Relaxed crystal structures

Cd5O4(OH)2 (P-3m1), relaxed in r2SCAN+D4:
{"group": "P-3m1", "cell": {"a": 3.359, "c": 15.714}, "sites": [["Cd", "1a", 0, 0, 0], ["Cd", "2d", "1/3", "2/3", 0.1702], ["Cd", "2d", "1/3", "2/3", 0.6594], ["O", "2c", 0, 0, 0.2554], ["O", "2d", "1/3", "2/3", 0.4159], ["O", "2d", "1/3", "2/3", 0.9149], ["H", "2d", "1/3", "2/3", 0.4771]]}

AlO(OH) (Cmc21), relaxed in r2SCAN+D4:
{"group": "Cmc2_1", "cell": {"a": 2.859, "b": 11.989, "c": 3.694}, "sites": [["Al", "4a", 0, 0.6812, 0.25], ["O", "4a", 0, 0.291, 0.2505], ["O", "4a", 0, 0.0788, 0.246], ["H", "4a", 0, 0.0212, 0.4382]]}

MoO3·H2O (Cmc21), relaxed in r2SCAN+D4:
{"group": "Cmc2_1", "cell": {"a": 5.266, "b": 10.548, "c": 5.313}, "sites": [["Mo", "4a", 0, 0.2215, 0.04], ["O", "4a", 0, 0.0602, 0.0613], ["O", "4a", 0, 0.4409, 0.9452], ["O", "8b", 0.2554, 0.2656, 0.2452], ["H", "8b", 0.1473, 0.4818, 0.0196]]}

MoO3·H2O (Cc), relaxed in r2SCAN+D4:
{"group": "Cc", "cell": {"a": 5.298, "b": 10.492, "c": 5.207, "beta": 89.4}, "sites": [["Mo", "4a", 0, 0.215, 0.04], ["O", "4a", 0.9808, 0.0595, 0.1317], ["O", "4a", 0.0226, 0.4398, 0.9876], ["O", "4a", 0.2481, 0.2705, 0.3164], ["O", "4a", 0.7599, 0.2837, 0.316], ["H", "4a", 0.1965, 0.4687, 0.0096], ["H", "4a", 0.9328, 0.5212, 0.6315]]}

MoO3·H2O (P21), relaxed in r2SCAN+D4:
{"group": "P2_1", "cell": {"a": 5.196, "b": 5.23, "c": 5.963, "beta": 116.44}, "sites": [["Mo", "2a", 0.7135, 0.04, 0.9428], ["O", "2a", 0.5483, 0.0588, 0.624], ["O", "2a", 0.9545, 0.9488, 0.3763], ["O", "2a", -0.0271, 0.2938, 0.0249], ["O", "2a", 0.4678, 0.2034, 0.032], ["H", "2a", 0.1529, 1.0097, 0.4503], ["H", "2a", 0.8651, 0.0357, 0.4671]]}

MoO3·H2O (P1), relaxed in r2SCAN+D4:
{"group": "P1", "cell": {"a": 5.225, "b": 5.884, "c": 5.151, "alpha": 90.17, "beta": 89.66, "gamma": 64.19}, "sites": [["Mo", "1a", 0.785, 0.43, 0.04], ["Mo", "1a", 0.2269, 0.5686, 0.54], ["O", "1a", 0.9321, 0.1204, 0.1262], ["O", "1a", 0.0449, 0.878, 0.6258], ["O", "1a", 0.5811, 0.8776, 0.9886], ["O", "1a", 0.4688, 0.1231, 0.4911], ["O", "1a", 0.0264, 0.5385, 0.2727], ["O", "1a", 0.5259, 0.5603, 0.3571], ["O", "1a", 0.4788, 0.4617, 0.8583], ["O", "1a", 0.0026, 0.4376, 0.7727], ["H", "1a", 0.7297, 0.9342, 0.0118], ["H", "1a", 0.6738, 0.0621, 0.5132], ["H", "1a", 0.4507, 0.9576, 0.1324], ["H", "1a", 0.4138, 0.045, 0.6335]]}

MoO3·H2O (P21), relaxed in r2SCAN+D4:
{"group": "P2_1", "cell": {"a": 5.245, "b": 5.091, "c": 6.029, "beta": 118.13}, "sites": [["Mo", "2a", 0.7169, 0.04, 0.9303], ["O", "2a", 0.5382, 0.1444, 0.6262], ["O", "2a", 0.9743, 0.967, 0.3686], ["O", "2a", 0.9845, 0.3577, 0.0598], ["O", "2a", 0.4996, 0.2701, 0.0649], ["H", "2a", 0.1743, 0.0278, 0.4351], ["H", "2a", 0.8981, 0.0769, 0.4552]]}

GaO(OH) (Pmn21), relaxed in r2SCAN+D4:
{"group": "Pmn2_1", "cell": {"a": 2.961, "b": 4.87, "c": 4.313}, "sites": [["Ga", "2a", 0, 0.2691, 0.991], ["O", "2a", 0, 0.8985, 0.7611], ["O", "2a", 0, 0.6021, 0.246], ["H", "2a", 0, 0.7785, 0.9557]]}

VO(OH) (Pmn21), relaxed in r2SCAN+D4:
{"group": "Pmn2_1", "cell": {"a": 2.91, "b": 4.959, "c": 4.461}, "sites": [["V", "2a", 0, 0.2679, 0.99], ["O", "2a", 0, 0.8969, 0.7674], ["O", "2a", 0, 0.5916, 0.2437], ["H", "2a", 0, 0.7774, 0.9487]]}

VO(OH) (Pc), relaxed in r2SCAN+D4:
{"group": "Pn", "cell": {"a": 3.034, "b": 4.909, "c": 4.409, "beta": 90.86}, "sites": [["V", "2a", 0, 0.2719, 0.99], ["O", "2a", 1.0085, 0.902, 0.7633], ["O", "2a", 0.0185, 0.5873, 0.2549], ["H", "2a", 1.0098, 0.7833, 0.9459]]}

VO(OH)2 (Amm2), relaxed in r2SCAN+D4:
{"group": "Amm2", "cell": {"a": 5.974, "b": 8.764, "c": 3.816}, "sites": [["V", "4c", 0.2497, 0, 0.08], ["O", "4c", 0.2485, 0, 0.5065], ["O", "4d", 0, 0.1495, 0.0062], ["O", "4e", 0.5, 0.1486, 0.0155], ["H", "4d", 0, 0.2317, 0.1879], ["H", "4e", 0.5, 0.2184, 0.8096]]}

VO(OH)2 (Cmcm), relaxed in r2SCAN+D4:
{"group": "Cmcm", "cell": {"a": 8.989, "b": 3.616, "c": 6.05}, "sites": [["V", "4a", 0, 0, 0], ["O", "4b", 0, 0.5, 0], ["O", "8g", 0.1466, -0.0023, 0.25], ["H", "8g", 0.2215, 0.201, 0.25]]}

VO(OH)2 (Ima2), relaxed in r2SCAN+D4:
{"group": "Ima2", "cell": {"a": 5.981, "b": 8.754, "c": 3.819}, "sites": [["V", "4a", 0, 0, 0.08], ["O", "4a", 0, 0, 0.5059], ["O", "4b", 0.25, 0.1496, 0.0069], ["O", "4b", 0.25, 0.8517, 0.0132], ["H", "4b", 0.25, 0.232, 0.1885], ["H", "4b", 0.25, 0.782, 0.8073]]}
